Relaxed structures from a DFT study of the reaction Si-O + HF → Si-F + H-O of one molecule with one Si-O bond in amorphous SiOₓ with x = 1.5 (modelled as Si44O66)

They can include metastable forms, forms that only their symmetry keeps from distorting, and reference structures, such as a clean host or a free molecule. Many lattices were held, and may come from another functional. Learned potentials proposed many of the starting structures, and made any amorphous part.

A cell of the film with the gas or its products, at a minimum along the reaction's path (1 F, 1 H, 66 O and 44 Si atoms), relaxed in r2SCAN+rVV10:
112
Lattice="12.1691 0.0529 -0.1121 0.053 12.0625 -0.1557 -0.1116 -0.1557 11.8774" pbc="T T T"
Si 7.641 4.604 -0.103
O 2.223 6.092 0.065
O 0.702 0.689 0.175
O 2.806 11.157 0.297
O 3.103 1.667 0.678
O 5.527 7.348 0.737
Si 1.831 7.543 0.687
O 0.221 7.733 0.775
O 8.671 10.96 0.799
Si 2.085 0.469 1.024
Si 11.247 6.649 0.976
O 6.848 0.937 1.212
O 7.616 4.862 1.494
O 12.063 5.361 1.575
Si 7.839 11.912 1.799
O 10.143 7.158 2.048
O 2.449 7.661 2.188
Si 5.443 7.044 2.344
O 1.828 0.413 2.625
O 6.874 10.898 2.609
O 8.863 0.65 2.844
O 2.366 5.106 2.842
Si 7.252 5.623 2.894
Si 3.259 6.484 3.001
O 8.23 8.627 2.999
Si 0.729 5.112 3.063
O 5.602 8.555 3.074
Si 9.033 7.212 3.251
O 10.815 2.436 3.413
Si 6.927 9.489 3.392
O 0.466 6.471 3.928
Si 9.813 1.269 3.976
O 6.785 4.473 3.98
H 4.29 9.287 3.951
Si 12.034 3.334 4.056
Si 1.709 0.833 4.209
O 1.203 2.383 4.317
F 3.787 9.84 4.542
O 10.734 0.077 4.596
O 3.416 6.796 4.586
O 3.151 0.805 4.946
O 5.013 2.661 4.978
O 6.973 9.856 4.955
O 8.823 1.911 5.075
Si 5.987 3.93 5.295
Si 0.226 7.211 5.345
O 0.756 8.755 5.257
Si 10.063 7.169 5.369
Si 0.03 11.962 5.388
O 5.602 0.091 5.501
O 11.528 3.86 5.508
Si 4.511 1.272 5.674
O 5.118 5.17 5.877
O 9.634 5.678 5.937
Si 4.194 6.51 5.995
Si 6.317 10.844 6.079
O 5.15 7.791 6.304
O 9.444 8.356 6.314
O 7.05 3.371 6.383
Si 0.547 9.94 6.36
Si 8.366 2.439 6.531
O 1.085 6.455 6.496
Si 10.511 4.487 6.601
O 11.934 0.937 6.749
O 9.526 3.352 7.17
Si 5.11 9.177 7.236
O 1.921 10.262 7.176
O 4.343 1.456 7.293
O 11.623 9.462 7.349
O 9.346 10.78 7.384
O 8.141 1.183 7.51
Si 2.39 6.528 7.485
Si 10.017 9.298 7.525
Si 7.946 11.641 7.56
O 11.364 5.077 7.828
O 3.059 3.549 8.149
Si 2.961 9.46 8.145
O 1.952 1.127 8.239
Si 0.347 1.209 8.333
O 2.365 7.943 8.321
Si 3.307 1.974 8.423
O 12.043 2.718 8.705
Si 2.291 4.773 8.975
Si 0.027 4.249 9.106
O 7.719 8.048 9.125
Si 6.22 8.682 9.221
O 11.995 0.229 9.336
Si 9.3 8.246 9.471
O 2.997 10.143 9.631
O 9.941 6.795 9.777
Si 7.347 11.365 9.806
O 3.775 1.785 9.962
O 5.306 7.607 10.025
O 6.313 10.092 10.046
O 11.477 4.706 10.381
O 6.533 0.643 10.468
Si 12.027 11.725 10.688
O 9.465 9.156 10.821
O 0.608 10.231 10.778
Si 10.275 5.667 10.903
Si 3.284 5.216 11.046
O 6.481 5.41 11.003
Si 2.193 9.963 11.03
O 10.494 11.584 11.126
O 8.986 4.729 11.166
Si 5.245 6.462 11.165
Si 9.127 10.72 11.168
Si 4.033 2.204 11.526
O 7.189 2.9 11.537
O 2.39 8.471 11.585
O 3.775 3.8 11.718
Si 6.267 1.589 11.759

A cell of the film after the reaction (1 F, 1 H, 66 O and 44 Si atoms), relaxed in r2SCAN+rVV10:
112
Lattice="12.1691 0.0529 -0.1121 0.053 12.0625 -0.1557 -0.1116 -0.1557 11.8774" pbc="T T T"
O 2.514 8.672 -0.11
O 2.231 6.124 0.037
O 0.815 0.766 0.196
O 2.889 11.207 0.465
O 3.225 1.72 0.672
O 5.523 7.325 0.656
O 8.737 10.914 0.744
Si 1.81 7.526 0.751
O 0.199 7.701 0.797
Si 11.264 6.574 0.964
Si 2.181 0.564 1.071
O 6.915 0.897 1.126
O 7.591 4.748 1.466
O 12.12 5.275 1.488
Si 7.879 11.856 1.731
O 10.157 7.014 2.064
Si 5.434 7.018 2.265
O 2.378 7.563 2.268
O 6.888 10.85 2.513
O 1.883 0.608 2.662
O 8.892 0.573 2.815
O 2.43 4.986 2.751
Si 7.209 5.581 2.827
O 8.265 8.602 2.941
Si 0.793 4.957 2.959
Si 3.283 6.391 2.971
O 5.645 8.491 2.992
Si 8.985 7.146 3.204
Si 6.928 9.441 3.309
O 10.902 2.302 3.369
Si 9.856 1.178 3.94
O 0.511 6.232 3.915
Si 12.04 3.28 4.032
O 6.747 4.498 3.983
Si 1.752 0.886 4.268
O 10.771 -0.007 4.582
O 1.213 2.401 4.557
O 3.467 6.625 4.561
O 0.043 8.644 4.76
O 6.974 9.848 4.866
O 3.201 0.765 4.987
O 8.879 1.87 5.022
O 5.013 2.677 4.977
Si 0.038 7.059 5.2
Si 5.999 3.94 5.316
Si 9.926 7.03 5.348
Si 0.096 11.883 5.326
O 11.389 3.952 5.362
O 5.657 0.104 5.556
Si 4.559 1.287 5.692
F 2.105 9.292 5.83
Si 0.535 9.702 5.903
O 5.16 5.163 5.989
O 9.385 5.608 5.99
Si 4.199 6.498 6.006
Si 6.398 10.812 6.043
O 7.083 3.306 6.344
O 5.114 7.819 6.277
O 9.509 8.312 6.282
O 1.046 6.768 6.445
Si 8.399 2.373 6.481
Si 10.415 4.483 6.545
O 11.995 0.756 6.749
O 11.814 9.395 7.134
O 9.556 3.269 7.151
Si 5.179 9.181 7.238
O 4.359 1.527 7.298
O 9.512 10.743 7.315
O 8.2 1.105 7.446
Si 2.343 6.7 7.443
Si 10.207 9.26 7.423
Si 8.081 11.555 7.5
O 11.327 5.123 7.711
O 2.082 10.681 7.766
H 2.255 11.615 7.992
O 3.036 3.65 8.104
O 1.974 1.209 8.232
Si 0.344 1.23 8.29
O 2.402 8.09 8.33
Si 3.126 9.56 8.35
Si 3.327 2.093 8.401
O 12.037 2.772 8.485
Si 2.233 4.883 8.906
Si -0.009 4.286 8.987
O 7.892 8.055 9.009
Si 6.384 8.654 9.158
O 12.031 0.356 9.392
Si 9.468 8.256 9.392
O 10.071 6.803 9.745
Si 7.476 11.344 9.758
O 3.799 1.859 9.926
O 5.481 7.551 9.934
O 3.359 10.035 9.908
O 6.494 10.037 10.025
O 11.432 4.629 10.285
O 6.579 0.594 10.384
O 9.602 9.18 10.733
O 0.831 10.347 10.731
Si -0.011 11.732 10.827
Si 10.305 5.649 10.865
Si 3.268 5.269 10.977
O 6.434 5.303 10.982
O 8.967 4.794 11.131
Si 5.272 6.44 11.086
Si 9.259 10.727 11.137
Si 2.357 9.999 11.18
O 10.649 11.557 11.196
O 7.31 2.837 11.443
Si 4.109 2.268 11.485
O 3.796 3.857 11.644
Si 6.344 1.558 11.672
Si 7.539 4.399 11.738
